Tetragonal BaTiPt from first principles

The starting structure is a guess, made by putting other elements into a known structure and scaling its cell.

The geometry is from r2SCAN (our DFT code, 500 eV cutoff) under symmetry constraints. Single-point runs followed with the hybrid HSE06 (our DFT code). Values from PBEsol (our DFT code) and the machine-learned potential PET-MAD-S 1.6 follow a separate relaxation.

Computing times, on virtual CPUs of a shared AMD EPYC server
Method | k-points | One run
r2SCAN (our DFT code) | 8×8×5 | 46 s on 1 CPU
r2SCAN (VASP) | 8×8×5 | not given
PBEsol (our DFT code) | 8×8×5 | 30 s on 1 CPU
MS-PBEl (VASP) | 8×8×5 | not given
r2SCAN+SOC (our DFT code) | 8×8×5 | 1.7 min on 2 CPUs
HSE06 (our DFT code) | 8×8×5 | 56 s on 6 CPUs
PET-MAD-S 1.6 | n/a | under 1 s on 1 CPU
One run is the wall time to compute the 6-atom cell from scratch, at fixed geometry with those k-points, plus any analysis of its bands, orbitals and charges, which differs between methods.

HSE06 tends to make a metal's bands too wide and its moments too large, so a GGA is often nearer to measurement. The density of states is a broadened average over interpolated bands, and can be 20% or more from the value at the Fermi level itself.

{"space_group": "P4/nmm (No. 129, origin choice 1)", "abc_angstrom": [4.549, 4.549, 7.718], "angles": [90, 90, 90], "sites": [["Ti", "2a", 0, 0, 0], ["Ba", "2c", 0.5, 0, 0.351], ["Pt", "2c", 0, 0.5, 0.1559]]}

Property | Method and value
Formation energy (eV/atom) | r2SCAN gives −0.660, PBEsol gives −0.574, PET-MAD-S 1.6 gives −0.713
Volume per atom (Å³) | r2SCAN gives 26.62, PBEsol gives 25.07, PET-MAD-S 1.6 gives 26.64
Bulk modulus (GPa) | PBEsol gives 51, PET-MAD-S 1.6 gives 40
Density of states at E_F (states/eV per atom) | r2SCAN gives 1.21, HSE06 gives 0.99, PBEsol gives 1.16
Shear modulus (GPa) | PBEsol gives 21, PET-MAD-S 1.6 gives 19
Debye temperature from elasticity (K) | PBEsol gives 178, PET-MAD-S 1.6 gives 174
Highest phonon at Γ (cm⁻¹) | PBEsol gives 264, PET-MAD-S 1.6 gives 264

It has no band gap in r2SCAN. It has none in HSE06 either.

At 0 K, PBEsol finds no imaginary vibration at the zone centre.